Relaxed structures: Im-3m V(100) on Cm AlGa3N4(010) [wurtzite (11-20)]

13 cells of V(100) on 2 of AlGa3N4(010), with [032] along [101]; the film is strained by +2.0% and −4.3% in the plane and +1.5% along its normal. The learned potential PET-MAD placed the film on the substrate, for up to three pairs of terminations. DFT then relaxed up to 6 Å on each side of the interface, with the rest of the substrate held and the rest of the film rigid, and the same atoms of each slab alone.

The interface (Al24Ga72N96V104), relaxed in r2SCAN+rVV10:
296
Lattice="0.0009 10.2742 0 -10.9508 0 0 0 0 43.2" pbc="T T F"
N -10.074 0.645 6.822
N -4.598 0.645 6.822
N -8.195 3.216 6.931
N -2.72 3.216 6.931
N -10.047 5.853 6.865
N -4.572 5.853 6.865
N -8.239 8.364 6.878
N -2.763 8.364 6.878
Ga -9.868 2.449 7.087
Ga -4.393 2.449 7.087
Ga -8.413 5.029 7.072
Ga -2.938 5.029 7.072
Al -9.858 7.612 7.106
Al -4.383 7.612 7.106
Ga -8.393 10.172 7.075
Ga -2.918 10.172 7.075
Ga -5.501 0.002 8.391
Ga -0.025 0.002 8.391
N -7.305 0.691 8.431
N -1.829 0.691 8.431
Al -7.286 2.589 8.423
Al -1.81 2.589 8.423
N -5.515 3.203 8.441
N -0.04 3.203 8.441
Ga -5.489 5.155 8.391
Ga -0.014 5.155 8.391
N -7.301 5.781 8.433
N -1.826 5.781 8.433
Ga -7.281 7.72 8.402
Ga -1.806 7.72 8.402
N -10.914 8.324 8.456
N -5.439 8.324 8.456
Ga -8.213 0.014 10.048
Ga -2.738 0.014 10.048
N -10.051 0.633 10.011
N -4.576 0.633 10.011
Ga -10.031 2.582 10.049
Ga -4.556 2.582 10.049
N -8.167 3.173 10.03
N -2.692 3.173 10.03
Ga -8.22 5.136 10.042
Ga -2.744 5.136 10.042
N -10.042 5.814 10.017
N -4.567 5.814 10.017
Al -10.029 7.716 10.048
Al -4.553 7.716 10.048
N -8.237 8.336 10.024
N -2.762 8.336 10.024
N -7.292 0.689 11.605
N -1.817 0.689 11.605
Al -7.297 2.587 11.605
Al -1.822 2.587 11.605
N -5.51 3.205 11.605
N -0.035 3.205 11.605
Ga -10.941 5.158 11.605
Ga -5.465 5.158 11.605
N -7.299 5.774 11.605
N -1.823 5.774 11.605
Ga -7.298 7.718 11.605
Ga -1.823 7.718 11.605
N -10.909 8.312 11.605
N -5.434 8.312 11.605
Ga -5.475 10.273 11.605
Ga 0.001 10.273 11.605
Ga -8.204 0.021 13.186
Ga -2.728 0.021 13.186
N -10.037 0.637 13.186
N -4.562 0.637 13.186
Ga -10.037 2.581 13.186
Ga -4.561 2.581 13.186
N -8.172 3.175 13.186
N -2.697 3.175 13.186
Ga -8.213 5.136 13.186
Ga -2.737 5.136 13.186
N -10.03 5.827 13.186
N -4.554 5.827 13.186
Al -10.035 7.724 13.186
Al -4.559 7.724 13.186
N -8.247 8.342 13.186
N -2.772 8.342 13.186
N -7.292 0.689 14.767
N -1.817 0.689 14.767
Al -7.297 2.587 14.767
Al -1.822 2.587 14.767
N -5.51 3.205 14.767
N -0.035 3.205 14.767
Ga -10.941 5.158 14.767
Ga -5.465 5.158 14.767
N -7.299 5.774 14.767
N -1.823 5.774 14.767
Ga -7.298 7.718 14.767
Ga -1.823 7.718 14.767
N -10.909 8.312 14.767
N -5.434 8.312 14.767
Ga -5.475 10.273 14.767
Ga 0.001 10.273 14.767
Ga -8.204 0.021 16.347
Ga -2.728 0.021 16.347
N -10.037 0.637 16.347
N -4.562 0.637 16.347
Ga -10.037 2.581 16.347
Ga -4.561 2.581 16.347
N -8.172 3.175 16.347
N -2.697 3.175 16.347
Ga -8.213 5.136 16.347
Ga -2.737 5.136 16.347
N -10.03 5.827 16.347
N -4.554 5.827 16.347
Al -10.035 7.724 16.347
Al -4.559 7.724 16.347
N -8.247 8.342 16.347
N -2.772 8.342 16.347
N -7.292 0.689 17.928
N -1.817 0.689 17.928
Al -7.297 2.587 17.928
Al -1.822 2.587 17.928
N -5.51 3.205 17.928
N -0.035 3.205 17.928
Ga -10.941 5.158 17.928
Ga -5.465 5.158 17.928
N -7.299 5.774 17.928
N -1.823 5.774 17.928
Ga -7.298 7.718 17.928
Ga -1.823 7.718 17.928
N -10.909 8.312 17.928
N -5.434 8.312 17.928
Ga -5.475 10.273 17.928
Ga 0.001 10.273 17.928
Ga -8.211 0.003 19.476
Ga -2.733 0.008 19.488
N -10.032 0.634 19.483
N -4.549 0.658 19.488
Ga -10.032 2.58 19.508
Ga -4.549 2.598 19.503
N -8.178 3.192 19.491
N -2.692 3.197 19.497
Ga -8.217 5.148 19.52
Ga -2.725 5.156 19.544
N -10.045 5.81 19.525
N -4.549 5.824 19.507
Al -10.049 7.706 19.523
Al -4.551 7.721 19.475
N -8.263 8.329 19.51
N -2.755 8.328 19.537
N -7.29 0.705 21.014
N -1.795 0.697 21.029
Al -7.289 2.594 21.047
N -5.483 8.368 20.971
Ga 0 10.238 21.035
Ga -5.486 0.04 21.06
Al -1.807 2.599 21.056
N -5.504 3.231 21.082
N -0.018 3.191 21.101
Ga -10.941 5.135 21.123
Ga -5.466 5.177 21.102
N -7.3 5.781 21.111
Ga -7.314 7.723 21.107
N -10.907 8.277 21.133
N -1.825 5.766 21.176
Ga -1.813 7.701 21.163
Al -4.586 7.807 22.474
Ga -8.21 0.037 22.558
Ga -2.734 0.053 22.567
N -10.03 0.611 22.571
N -4.54 0.69 22.614
N -8.166 3.147 22.622
N -2.684 3.198 22.619
N -4.542 5.931 22.615
Ga -10.021 2.53 22.674
Ga -4.549 2.647 22.669
Ga -8.145 5.105 22.716
N -9.997 5.747 22.694
Al -10.023 7.653 22.735
N -8.268 8.367 22.671
N -2.834 8.402 22.678
Ga -2.756 5.163 22.797
N -5.523 8.306 24.006
N -7.2 0.651 24.068
N -1.787 0.657 24.142
Ga -10.938 10.203 24.122
Al -7.231 2.545 24.156
Al -1.847 2.53 24.157
Ga -5.242 0.182 24.348
N -5.426 3.133 24.319
N -10.888 2.997 24.385
Ga -10.555 5.006 24.398
N -7.295 5.554 24.375
Ga -5.413 6.084 24.363
N -10.778 8.226 24.365
Ga -7.482 8.357 24.459
N -2.108 5.485 24.603
Ga -2.754 8.233 24.64
V -0.775 7.052 25.61
V -2.74 0.285 25.819
V -4.491 2.433 25.834
V -6.242 4.277 25.861
V -5.228 8.346 25.898
V -7.324 0.517 25.967
V -0.16 1.55 26.012
V -9.203 3.164 26.04
V -3.391 5.964 26.014
V -7.958 6.301 25.976
V -9.823 9.021 25.963
V -1.656 4.202 26.071
V -10.242 5.437 26.791
V -4.996 0.234 27.123
V -3.103 8.133 27.189
V -7.485 8.699 27.155
V -9.192 0.951 27.437
V -2.341 1.904 27.375
V -6.682 2.498 27.404
V -5.701 6.382 27.35
V -0.775 9.639 27.371
V -4.025 4.123 27.51
V -9.943 7.407 27.723
V -10.792 3.31 27.83
V -8.141 4.793 27.786
V -1.536 5.776 27.818
V -5.314 8.496 28.746
V -6.999 0.504 28.8
V -2.856 10.066 28.798
V -4.5 2.078 28.864
V -3.68 6.151 28.938
V -9.53 9.259 28.924
V -0.293 1.296 28.965
V -6.101 4.48 29.007
V -7.739 6.919 29.011
V -8.662 2.832 29.096
V -2.011 3.667 29.104
V -1.185 7.781 29.074
V -10.329 5.346 29.354
V -4.906 0.133 30.419
V -7.386 8.854 30.449
V -9.083 0.891 30.479
V -2.426 1.697 30.457
V -6.571 2.466 30.476
V -4.082 4.085 30.499
V -5.726 6.527 30.462
V -3.256 8.13 30.456
V -0.733 9.657 30.464
V -10.819 3.23 30.613
V -8.204 4.888 30.605
V -1.598 5.732 30.603
V -9.937 7.36 30.601
V -7.015 0.545 32.008
V -0.276 1.335 32.008
V -4.487 2.126 32.008
V -8.699 2.916 32.008
V -1.96 3.706 32.008
V -6.172 4.497 32.008
V -10.384 5.287 32.008
V -3.645 6.077 32.008
V -7.856 6.868 32.008
V -1.117 7.658 32.008
V -5.329 8.448 32.008
V -9.541 9.239 32.008
V -2.802 10.029 32.008
V -4.908 0.148 33.553
V -9.12 0.939 33.553
V -2.381 1.729 33.553
V -6.593 2.519 33.553
V -10.805 3.31 33.553
V -4.066 4.1 33.553
V -8.277 4.89 33.553
V -1.538 5.681 33.553
V -5.75 6.471 33.553
V -9.962 7.261 33.553
V -3.223 8.052 33.553
V -7.435 8.842 33.553
V -0.695 9.632 33.553
V -7.015 0.539 35.063
V -0.276 1.329 35.063
V -4.487 2.12 35.063
V -8.699 2.91 35.063
V -1.96 3.7 35.063
V -6.172 4.491 35.063
V -10.384 5.281 35.063
V -3.645 6.071 35.063
V -7.857 6.862 35.063
V -1.118 7.652 35.063
V -5.329 8.442 35.063
V -9.541 9.233 35.063
V -2.802 10.023 35.063
V -4.908 0.141 36.431
V -9.12 0.931 36.431
V -2.381 1.721 36.431
V -6.593 2.512 36.431
V -10.804 3.302 36.431
V -4.065 4.092 36.431
V -8.277 4.883 36.431
V -1.538 5.673 36.431
V -5.75 6.463 36.431
V -9.962 7.254 36.431
V -3.223 8.044 36.431
V -7.434 8.834 36.431
V -0.695 9.625 36.431

The strained slab of Im-3m V(100) alone (V104), relaxed in r2SCAN+rVV10:
104
Lattice="0.0009 10.2742 0 -10.9508 0 0 0 0 24" pbc="T T F"
V -7.005 0.533 6.853
V -0.266 1.324 6.853
V -4.478 2.114 6.853
V -8.69 2.905 6.853
V -1.951 3.695 6.853
V -6.163 4.485 6.853
V -10.374 5.276 6.853
V -3.635 6.066 6.853
V -7.847 6.856 6.853
V -1.108 7.646 6.853
V -5.32 8.437 6.853
V -9.532 9.227 6.853
V -2.793 10.018 6.853
V -4.898 0.143 8.203
V -9.109 0.934 8.203
V -2.37 1.724 8.203
V -6.582 2.514 8.203
V -10.794 3.305 8.203
V -4.055 4.095 8.203
V -8.267 4.885 8.203
V -1.528 5.676 8.203
V -5.739 6.466 8.203
V -9.951 7.256 8.203
V -3.212 8.047 8.203
V -7.424 8.837 8.203
V -0.685 9.627 8.203
V -7.002 0.541 9.705
V -0.263 1.331 9.705
V -4.475 2.121 9.705
V -8.687 2.912 9.705
V -1.948 3.702 9.705
V -6.16 4.492 9.705
V -10.371 5.283 9.705
V -3.632 6.073 9.705
V -7.844 6.863 9.705
V -1.105 7.654 9.705
V -5.317 8.444 9.705
V -9.529 9.234 9.705
V -2.79 10.025 9.705
V -4.895 0.146 11.251
V -9.107 0.937 11.251
V -2.368 1.727 11.251
V -6.579 2.517 11.251
V -10.791 3.308 11.251
V -4.052 4.098 11.251
V -8.264 4.888 11.251
V -1.525 5.679 11.251
V -5.737 6.469 11.251
V -9.948 7.259 11.251
V -3.209 8.05 11.251
V -7.421 8.84 11.251
V -0.682 9.63 11.251
V -6.999 0.541 12.733
V -0.26 1.331 12.733
V -4.472 2.121 12.733
V -8.684 2.912 12.733
V -1.945 3.702 12.733
V -6.157 4.492 12.733
V -10.368 5.283 12.733
V -3.629 6.073 12.733
V -7.841 6.863 12.733
V -1.102 7.654 12.733
V -5.314 8.444 12.733
V -9.526 9.234 12.733
V -2.786 10.025 12.733
V -4.893 0.144 14.279
V -9.105 0.934 14.279
V -2.366 1.725 14.279
V -6.578 2.515 14.279
V -10.789 3.305 14.279
V -4.05 4.096 14.279
V -8.262 4.886 14.279
V -1.523 5.676 14.279
V -5.735 6.467 14.279
V -9.947 7.257 14.279
V -3.208 8.047 14.279
V -7.419 8.838 14.279
V -0.68 9.628 14.279
V -6.999 0.535 15.789
V -0.26 1.325 15.789
V -4.472 2.116 15.789
V -8.684 2.906 15.789
V -1.945 3.696 15.789
V -6.157 4.487 15.789
V -10.368 5.277 15.789
V -3.629 6.067 15.789
V -7.841 6.858 15.789
V -1.102 7.648 15.789
V -5.314 8.438 15.789
V -9.526 9.229 15.789
V -2.787 10.019 15.789
V -4.893 0.137 17.156
V -9.105 0.927 17.156
V -2.366 1.717 17.156
V -6.577 2.507 17.156
V -10.789 3.298 17.156
V -4.05 4.088 17.156
V -8.262 4.878 17.156
V -1.523 5.669 17.156
V -5.735 6.459 17.156
V -9.946 7.25 17.156
V -3.207 8.04 17.156
V -7.419 8.83 17.156
V -0.68 9.62 17.156
